Relaxed structures: LaZnAl2Si

In LaZnAl2Si, one La atom in 9 was replaced by Sr or Hf. All runs used one cell of 45 atoms, in which the atoms and the lattice relaxed.

LaZnAl2Si (I4mm), relaxed in r2SCAN+SOC:
{"group": "I4mm", "cell": {"a": 4.252, "c": 10.727}, "sites": [["Al", "4b", 0, 0.5, 0.2548], ["La", "2a", 0, 0, 0.0026], ["Si", "2a", 0, 0, 0.3958], ["Zn", "2a", 0, 0, 0.6244]]}

LaZnAl2Si (I4mm), relaxed in HSE06:
{"group": "I4mm", "cell": {"a": 4.25, "c": 10.792}, "sites": [["Al", "4b", 0, 0.5, 0.2554], ["La", "2a", 0, 0, 0.0024], ["Si", "2a", 0, 0, 0.3958], ["Zn", "2a", 0, 0, 0.6234]]}

Sr substituting for La in LaZnAl2Si (I4mm), 1 in 9, relaxed in r2SCAN:
{"group": "I4mm", "cell": {"a": 12.796, "c": 10.695}, "sites": [["Al", "4b", 0, 0.5, 0.4124], ["Al", "8d", 0, 0.1677, 0.9124], ["Al", "8d", 0, 0.1693, 0.4098], ["Al", "16e", 0.1661, 0.3335, 0.4122], ["La", "8c", 0.1675, 0.1675, 0.1641], ["La", "8d", 0, 0.3336, 0.6643], ["Si", "2a", 0, 0, 0.2707], ["Si", "8c", 0.167, 0.167, 0.7722], ["Si", "8d", 0, 0.3346, 0.2708], ["Sr", "2a", 0, 0, 0.6621], ["Zn", "2a", 0, 0, 0.0423], ["Zn", "8c", 0.1663, 0.1663, 0.5419], ["Zn", "8d", 0, 0.3336, 0.0423]]}

Sr substituting for La in LaZnAl2Si (I4mm), 1 in 9, relaxed in PBEsol:
{"group": "I4mm", "cell": {"a": 12.664, "c": 10.674}, "sites": [["Al", "4b", 0, 0.5, 0.4124], ["Al", "8d", 0, 0.1675, 0.9123], ["Al", "8d", 0, 0.1689, 0.4101], ["Al", "16e", 0.166, 0.3334, 0.4123], ["La", "8c", 0.1673, 0.1673, 0.1643], ["La", "8d", 0, 0.3338, 0.6646], ["Si", "2a", 0, 0, 0.2694], ["Si", "8c", 0.1673, 0.1673, 0.7706], ["Si", "8d", 0, 0.3345, 0.2691], ["Sr", "2a", 0, 0, 0.6628], ["Zn", "2a", 0, 0, 0.0432], ["Zn", "8c", 0.1664, 0.1664, 0.5433], ["Zn", "8d", 0, 0.3336, 0.0432]]}

Sr substituting for La in LaZnAl2Si (I4mm), 1 in 9, relaxed in HSE06:
{"group": "I4mm", "cell": {"a": 12.803, "c": 10.743}, "sites": [["Al", "4b", 0, 0.5, 0.4121], ["Al", "8d", 0, 0.1676, 0.9116], ["Al", "8d", 0, 0.1692, 0.409], ["Al", "16e", 0.1661, 0.3335, 0.4117], ["La", "8c", 0.1676, 0.1676, 0.1643], ["La", "8d", 0, 0.3338, 0.6647], ["Si", "2a", 0, 0, 0.2707], ["Si", "8c", 0.1672, 0.1672, 0.7723], ["Si", "8d", 0, 0.3347, 0.271], ["Sr", "2a", 0, 0, 0.6627], ["Zn", "2a", 0, 0, 0.0429], ["Zn", "8c", 0.1663, 0.1663, 0.5428], ["Zn", "8d", 0, 0.3335, 0.043]]}

Hf substituting for La in LaZnAl2Si (I4mm), 1 in 9, relaxed in r2SCAN:
{"group": "I4mm", "cell": {"a": 12.637, "c": 10.737}, "sites": [["Al", "4b", 0, 0.5, 0.4111], ["Al", "8d", 0, 0.1624, 0.9101], ["Al", "8d", 0, 0.163, 0.4152], ["Al", "16e", 0.1664, 0.332, 0.4116], ["Hf", "2a", 0, 0, 0.6569], ["La", "8c", 0.1672, 0.1672, 0.1643], ["La", "8d", 0, 0.3319, 0.6647], ["Si", "2a", 0, 0, 0.271], ["Si", "8c", 0.1631, 0.1631, 0.769], ["Si", "8d", 0, 0.3322, 0.2697], ["Zn", "2a", 0, 0, 0.0478], ["Zn", "8c", 0.1644, 0.1644, 0.5453], ["Zn", "8d", 0, 0.3322, 0.0413]]}

Hf substituting for La in LaZnAl2Si (I4mm), 1 in 9, relaxed in PBEsol:
{"group": "I4mm", "cell": {"a": 12.507, "c": 10.733}, "sites": [["Al", "4b", 0, 0.5, 0.4112], ["Al", "8d", 0, 0.1634, 0.9115], ["Al", "8d", 0, 0.1646, 0.4137], ["Al", "16e", 0.1671, 0.3324, 0.4116], ["Hf", "2a", 0, 0, 0.6604], ["La", "8c", 0.1677, 0.1677, 0.1649], ["La", "8d", 0, 0.3317, 0.6647], ["Si", "2a", 0, 0, 0.2699], ["Si", "8c", 0.1624, 0.1624, 0.767], ["Si", "8d", 0, 0.3328, 0.2681], ["Zn", "2a", 0, 0, 0.049], ["Zn", "8c", 0.1641, 0.1641, 0.5455], ["Zn", "8d", 0, 0.3327, 0.0432]]}

Hf substituting for La in LaZnAl2Si (I4mm), 1 in 9, relaxed in r2SCAN+SOC:
{"group": "I4mm", "cell": {"a": 12.635, "c": 10.737}, "sites": [["Al", "4b", 0, 0.5, 0.4111], ["Al", "8d", 0, 0.1624, 0.9102], ["Al", "8d", 0, 0.163, 0.4151], ["Al", "16e", 0.1664, 0.332, 0.4116], ["Hf", "2a", 0, 0, 0.6567], ["La", "8c", 0.1672, 0.1672, 0.1642], ["La", "8d", 0, 0.3319, 0.6647], ["Si", "2a", 0, 0, 0.271], ["Si", "8c", 0.1631, 0.1631, 0.769], ["Si", "8d", 0, 0.3322, 0.2697], ["Zn", "2a", 0, 0, 0.0478], ["Zn", "8c", 0.1644, 0.1644, 0.5452], ["Zn", "8d", 0, 0.3322, 0.0414]]}

Hf substituting for La in LaZnAl2Si (I4mm), 1 in 9, relaxed in HSE06:
{"group": "I4mm", "cell": {"a": 12.637, "c": 10.803}, "sites": [["Al", "4b", 0, 0.5, 0.4101], ["Al", "8d", 0, 0.1629, 0.9102], ["Al", "8d", 0, 0.164, 0.4139], ["Al", "16e", 0.1665, 0.3321, 0.411], ["Hf", "2a", 0, 0, 0.6596], ["La", "8c", 0.1674, 0.1674, 0.1646], ["La", "8d", 0, 0.3317, 0.6649], ["Si", "2a", 0, 0, 0.2716], ["Si", "8c", 0.1629, 0.1629, 0.769], ["Si", "8d", 0, 0.3325, 0.2694], ["Zn", "2a", 0, 0, 0.0487], ["Zn", "8c", 0.1642, 0.1642, 0.5457], ["Zn", "8d", 0, 0.3326, 0.0423]]}
